Relaxed surfaces of Co4Sn3Sb6S3 (R-3)

Miller indices refer to the conventional cell with roughly a = 12.5 Å, c = 15.1 Å. A slab's termination, or an adsorbate's site, needn't be the most stable one. Unless it was free, the lattice is the bulk crystal's, which may come from another functional.

A (10-11) slab (16 Co, 12 S, 24 Sb and 12 Sn atoms), relaxed in r2SCAN with the first 31 atoms held:
64
Lattice="8.7965 0 0 -0.1059 8.7958 0 0 0 30.4826" pbc="T T F"
S 8.502 5.656 11.478
Sb 2.709 4.146 11.57
Sb 5.576 4.16 11.588
Co 6.347 1.823 12.24
Co 1.793 6.369 12.193
Co 1.922 1.945 12.316
Co 6.415 6.445 12.317
S 7.096 8.542 13.039
Sn 0.879 8.551 12.961
Sb 4.114 1.188 13.121
Sb 4.069 7.088 13.068
Sb 1.139 2.723 14.509
Sb 7.038 2.67 14.534
Sb 7.022 5.537 14.547
Sb 1.123 5.59 14.522
Sb 4.047 7.071 15.935
Sb 4.092 1.172 15.988
S 0.959 8.514 16.017
Sn 7.176 8.505 16.095
Co 1.746 1.814 16.739
Co 6.239 6.315 16.74
Co 1.814 6.437 16.816
Co 6.368 1.891 16.863
Sb 2.585 4.1 17.468
Sb 5.452 4.113 17.486
S 8.455 2.604 17.578
Sn 8.418 5.659 17.695
Sn 2.498 0.909 18.929
S 5.553 1.026 18.93
S 2.502 7.127 18.921
Sn 5.557 7.244 18.922
Sb 4.164 1.317 7.222
Sb 4.118 7.211 7.16
Sn 7.258 8.599 7.621
S 0.996 8.605 7.779
Co 6.25 6.423 8.005
Co 1.829 1.855 8.094
Co 6.341 1.927 8.339
Co 1.943 6.692 8.285
Sb 2.6 4.238 8.627
S 8.492 2.748 8.708
Sb 5.473 4.218 8.656
Sn 8.474 5.638 8.821
Sn 5.533 7.287 10.144
Sn 2.757 1.026 10.175
S 5.603 1.109 10.216
S 2.691 7.219 10.233
Sn 8.546 2.612 11.313
Sn 8.411 2.603 20.188
S 8.443 5.503 20.272
Sb 5.495 4.04 20.412
Sb 2.635 4.061 20.395
Co 1.707 6.286 20.924
Co 6.226 1.691 20.984
Co 6.368 6.28 21.128
Co 1.796 1.897 21.201
S 7.059 8.426 21.532
Sn 0.708 8.468 21.511
Sb 3.989 0.975 21.82
Sb 4 6.947 22.001
Sb 0.828 2.888 23.269
Sb 7.167 5.224 23.272
Sb 6.763 2.36 23.379
Sb 1.278 5.834 23.372

A (10-11) slab (16 Co, 12 S, 24 Sb and 12 Sn atoms), relaxed in r2SCAN:
64
Lattice="8.7965 0 0 -0.1059 8.7958 0 0 0 31.8579" pbc="T T F"
Sb 6.014 5.629 6.984
Sb 6.161 2.667 7.127
Sb 4.045 7.152 8.402
Sb 4.105 1.302 8.469
S 0.99 8.597 9.117
Sn 7.26 8.596 9.064
Co 6.276 6.404 9.341
Co 1.82 1.854 9.447
Co 6.358 1.971 9.576
Co 1.945 6.667 9.636
Sb 2.634 4.224 9.951
S 8.499 2.756 10.093
Sb 5.518 4.216 10.114
Sn 8.484 5.635 10.161
Sn 5.553 7.288 11.534
Sn 2.74 1.031 11.563
S 5.589 1.115 11.592
S 2.694 7.216 11.599
Sn 8.522 2.636 12.715
S 8.484 5.644 12.813
Sb 2.7 4.144 12.891
Sb 5.564 4.152 13.023
Co 1.795 6.37 13.569
Co 6.328 1.809 13.653
Co 1.909 1.954 13.696
Co 6.406 6.432 13.727
Sn 0.847 8.556 14.318
S 7.082 8.53 14.431
Sb 4.097 1.196 14.545
Sb 4.066 7.084 14.464
Sb 1.129 2.722 15.895
Sb 1.128 5.602 15.906
Sb 7.033 2.658 15.952
Sb 7.032 5.538 15.963
Sb 4.064 7.064 17.313
Sb 4.095 1.176 17.394
S 0.973 8.525 17.427
Sn 7.208 8.5 17.54
Co 1.755 1.828 18.131
Co 6.252 6.306 18.162
Co 1.833 6.451 18.205
Co 6.366 1.89 18.289
Sb 2.597 4.108 18.834
S 8.474 2.616 19.045
Sb 5.461 4.116 18.967
Sn 8.436 5.624 19.142
Sn 2.608 0.972 20.323
S 5.467 1.044 20.259
S 2.572 7.144 20.266
Sn 5.421 7.229 20.295
Sn 8.473 2.625 21.697
Sb 2.643 4.044 21.744
S 8.458 5.504 21.765
Sb 5.527 4.036 21.907
Co 6.216 1.593 22.222
Co 1.803 6.289 22.282
Co 6.341 6.406 22.411
Co 1.885 1.856 22.516
S 7.065 8.459 22.741
Sn 0.795 8.459 22.794
Sb 4.056 6.958 23.389
Sb 4.116 1.107 23.455
Sb 2 5.593 24.73
Sb 2.147 2.631 24.874

A (02-21) slab (24 Co, 18 S, 36 Sb and 18 Sn atoms), relaxed in r2SCAN:
96
Lattice="12.3649 0 0 -6.0318 10.794 0 0 0 31.8499" pbc="T T F"
S 1.099 9.501 8.21
S 0.875 5.314 8.388
Co 0.916 7.413 8.584
Sb 9.179 0.813 8.941
Sb 1.938 2.513 8.933
Sn -1.493 7.207 8.958
Sb 7.264 7.95 8.989
Co -3.009 9.034 9.628
Co -0.086 3.847 9.711
Co 2.613 9.273 9.826
Sn -0.724 10.006 9.962
S -1.854 5.065 10.132
Sn 2.545 6.806 10.249
Sb 7.332 5.524 10.626
Sb 1.972 0.188 10.692
Sb 7.038 1.817 10.722
Sb 5.102 9.097 10.671
Sb 11.182 1.822 10.763
Sb 4.027 3.546 10.759
Sn -3.036 7.976 11.837
Sn 0.894 4.278 11.872
S 2.071 9.657 11.93
Co 3.095 5.447 12.12
Co -2.91 5.493 12.107
Co 12.31 0.051 12.188
Co 0.1 10.688 12.207
Sb 5.276 6.654 12.334
Sb 9.109 3.014 12.444
Sb 3.99 1.266 12.519
Sn 2.087 7.423 13.346
S -0.978 5.395 13.357
S -1.117 8.996 13.352
S -5.093 9.148 13.396
S 0.845 1.91 13.453
Sn 4.175 10.739 13.512
Sb 8.198 6.066 14.218
Sb 7.055 0.714 14.319
Sb 3.084 4.321 14.285
Co -0.117 7.265 14.537
Co 9.167 1.888 14.648
Co 6.106 7.443 14.586
Co 2.805 1.889 14.681
Sn -0.99 2.95 14.983
S 4.135 8.57 14.977
Sn -3.302 10.199 14.985
Sb 5.023 1.88 15.925
Sb 8.182 3.751 15.892
Sb 0.946 5.446 15.938
Sb 5.086 5.525 15.912
Sb 1.009 9.091 15.925
Sb -2.15 7.22 15.958
Sn 9.333 0.772 16.864
S 1.896 2.401 16.873
Sn 7.021 8.021 16.867
Co -3.135 9.083 17.202
Co 3.227 9.082 17.168
Co -0.074 3.527 17.264
Co 6.148 3.706 17.313
Sb -1.023 10.257 17.531
Sb -2.166 4.904 17.632
Sb 2.948 6.65 17.565
Sn 1.856 0.232 18.338
S 5.186 9.061 18.397
S 11.124 1.823 18.454
S 7.149 1.974 18.498
Sn 3.945 3.548 18.504
S 7.009 5.576 18.493
Sb 2.041 9.704 19.331
Sb -3.078 7.957 19.406
Sb 0.756 4.317 19.516
Co 5.932 0.283 19.643
Co 12.118 0.125 19.662
Co 2.937 5.524 19.73
Co 8.941 5.477 19.743
S 3.961 1.313 19.92
Sn 9.068 2.995 20.012
Sn 5.138 6.693 19.978
Sb 2.004 7.425 21.091
Sb 7.215 9.148 21.087
Sb -1.006 9.153 21.128
Sb 0.93 1.874 21.179
Sb -1.3 5.447 21.224
Sb 4.06 10.783 21.157
Sn 3.487 4.165 21.601
S 7.886 5.905 21.717
Sn 6.756 0.965 21.888
Co 3.419 1.697 22.024
Co 6.118 7.124 22.139
Co 9.04 1.937 22.222
Sb -1.232 3.021 22.861
Sn 7.525 3.764 22.892
Sb 4.094 8.458 22.916
Sb -3.147 10.158 22.909
Co 5.116 3.557 23.266
S 5.157 5.657 23.462
S 4.933 1.47 23.64

A (01-12) slab (32 Co, 24 S, 48 Sb and 24 Sn atoms), relaxed in r2SCAN with the first 48 atoms held:
128
Lattice="12.5147 0 0 0 17.5929 0 0 0 26.6104" pbc="T T F"
Sb 8.345 3.115 11.306
Sb 8.348 5.982 11.283
S 2.073 7.626 11.335
Sb 8.345 11.911 11.306
Sb 8.348 14.778 11.283
S 2.073 16.422 11.335
Sn 2.011 1.408 11.384
Sn 2.011 10.205 11.384
S 9.487 0.189 12.279
Sb 3.127 4.598 12.336
S 9.487 8.985 12.279
Sb 3.127 13.395 12.336
Sb 5.214 1.652 12.355
S 11.559 6.083 12.426
Sb 5.27 7.552 12.373
Sb 5.214 10.449 12.355
S 11.559 14.879 12.426
Sb 5.27 16.348 12.373
Sn 11.642 3.028 12.509
Sn 11.642 11.824 12.509
Co 3.057 6.944 13.322
Co 9.491 6.897 13.289
Co 3.057 15.741 13.322
Co 9.491 15.694 13.289
Co 9.458 2.276 13.431
Co 9.458 11.072 13.431
Co 3.023 2.323 13.463
Co 3.023 11.119 13.463
Sn 0.873 6.192 14.244
Sn 0.873 14.989 14.244
S 0.956 3.137 14.326
S 0.956 11.934 14.326
Sb 7.245 1.668 14.379
Sb 9.387 4.622 14.416
Sb 7.3 7.568 14.398
Sb 7.245 10.465 14.379
Sb 9.387 13.418 14.416
Sb 7.3 16.364 14.398
S 3.028 0.235 14.473
S 3.028 9.032 14.473
S 10.442 1.595 15.417
Sb 4.17 6.105 15.447
Sn 10.504 7.812 15.368
S 10.442 10.391 15.417
Sb 4.17 14.902 15.447
Sn 10.504 16.608 15.368
Sb 4.166 3.239 15.469
Sb 4.166 12.035 15.469
Co 3.286 1.99 7.698
Co 3.286 10.786 7.698
Sn 7.068 5.852 7.887
Sn 7.068 14.649 7.887
Sb 3.179 4.388 8.042
Sb 3.179 13.185 8.042
Sb 0.965 1.533 8.086
Sb 0.965 10.329 8.086
S 6.884 3.205 8.173
Sb 1.095 7.376 8.154
S 6.884 12.001 8.173
Sb 1.095 16.172 8.154
S 9.614 0.263 8.568
S 9.614 9.06 8.568
Sb 10.856 6.057 8.843
Sb 10.856 14.854 8.843
Co 8.495 2.11 8.978
Co 8.495 10.906 8.978
Sb 10.597 3.272 9.177
Co 8.715 7.159 9.165
Sb 10.597 12.069 9.177
Co 8.715 15.955 9.165
Sn 3.999 7.65 9.27
Sn 3.999 16.446 9.27
S 4.208 1.452 9.451
S 4.208 10.249 9.451
Sn 7.357 0.178 10.235
Co 6.172 2.392 10.172
Sb 1.204 4.529 10.184
Sb 5.08 4.613 10.228
Co 6.222 6.776 10.206
Sn 7.357 8.974 10.235
Co 6.172 11.188 10.172
Sb 1.204 13.326 10.184
Sb 5.08 13.409 10.228
Co 6.222 15.572 10.206
Co 0.035 2.365 10.27
Co 0.035 11.161 10.27
Sn 11.429 0.151 10.48
Co 0.143 6.77 10.472
Sn 11.429 8.947 10.48
Co 0.143 15.567 10.472
Sn 1.115 0.23 16.341
Co 12.425 2.415 16.297
Sn 1.115 9.027 16.341
Co 12.425 11.212 16.297
Co 6.29 2.417 16.549
Sb 11.381 4.637 16.484
Co 6.29 11.213 16.549
Sb 11.381 13.434 16.484
Sb 7.486 4.567 16.579
Co 6.374 6.782 16.598
Co 12.424 6.851 16.551
Sb 7.486 13.364 16.579
Co 6.374 15.578 16.598
Co 12.424 15.648 16.551
Sn 5.103 0.263 16.65
Sn 5.103 9.059 16.65
S 8.451 7.762 17.331
S 8.451 16.558 17.331
Sn 8.502 1.518 17.405
Sn 8.502 10.314 17.405
Sb 2.016 3.148 17.557
Sb 2.016 11.945 17.557
Sb 1.848 5.971 17.692
Sb 1.848 14.768 17.692
Co 4.015 6.989 17.783
Co 4.015 15.785 17.783
S 3.003 0.122 18.117
S 3.003 8.918 18.117
S 5.584 5.796 18.507
Sb 10.953 7.431 18.469
S 5.584 14.593 18.507
Sb 10.953 16.227 18.469
Sb 11.21 1.962 18.565
Sb 11.21 10.758 18.565
Sn 5.079 3.182 18.662
Sb 9.55 4.589 18.739
Sn 5.079 11.978 18.662
Sb 9.55 13.386 18.739

A (11-20) slab (16 Co, 12 S, 24 Sb and 12 Sn atoms), relaxed in r2SCAN with the first 22 atoms held:
64
Lattice="8.7965 0 0 -0.2118 12.3631 0 0 0 25.922" pbc="T T F"
Co 6.733 0.055 11.335
S -0.189 11.266 11.306
Co 1.899 12.276 11.302
Sb 4.387 1.04 11.405
Sb 4.304 5.141 11.408
Co 1.958 6.127 11.479
Co 6.58 6.269 11.512
S 8.667 7.279 11.507
Sb 2.815 10.27 12.445
Sb 5.682 10.293 12.448
S 1.277 4.14 12.463
Sn 7.494 4.19 12.525
Sb 4.365 3.068 13.432
Sn -0.151 9.036 13.397
Sb 1.44 1.022 13.493
Sb 7.34 1.003 13.548
S 5.765 7.132 13.58
Sn 2.71 7.049 13.663
Co 6.557 3.109 14.536
Co 2.132 3.249 14.502
Co 2.027 9.254 14.536
Co 6.453 9.114 14.569
Sb 7.398 7.269 7.149
Sb 1.519 7.45 7.157
Sn 3.176 0.88 7.346
Sb 4.272 9.472 7.314
Sn 8.743 2.92 7.43
S 5.94 1.079 7.477
Co 2.154 3.026 8.304
Co 6.384 9.23 8.276
Co 2.153 9.521 8.493
Co 6.628 2.832 8.612
Sb 1.42 5.272 9.128
Sn 5.952 11.544 9.084
Sb 7.255 5.223 9.243
S 2.541 11.538 9.247
Sb 4.312 3.185 9.349
Sn 8.63 9.479 9.33
Sn 1.215 2.005 10.304
Sb 2.799 8.227 10.428
Sb 5.652 8.245 10.354
S 7.417 2.076 10.493
S 2.911 5.165 15.427
Sn 5.799 5.311 15.393
Sb 1.215 11.348 15.438
Sb 7.156 11.285 15.516
Sb 4.208 9.405 15.747
Sn 8.718 3.326 15.773
S 7.312 8.304 16.58
Sb 2.853 2.164 16.698
Sn 1.139 8.328 16.673
Sb 5.79 2.235 16.764
Co 2.057 6.037 17.216
S -0.072 5.404 17.276
Co 6.648 6.358 17.401
Co 6.785 0.065 17.543
Sb 4.187 11.708 17.522
Co 1.897 -0.001 17.565
S 8.723 1.053 17.613
Sb 4.27 7.168 17.713
S 1.089 10.349 18.385
Sn 7.316 10.189 18.586
Sb 2.894 4.255 18.724
Sb 5.805 4.375 18.747
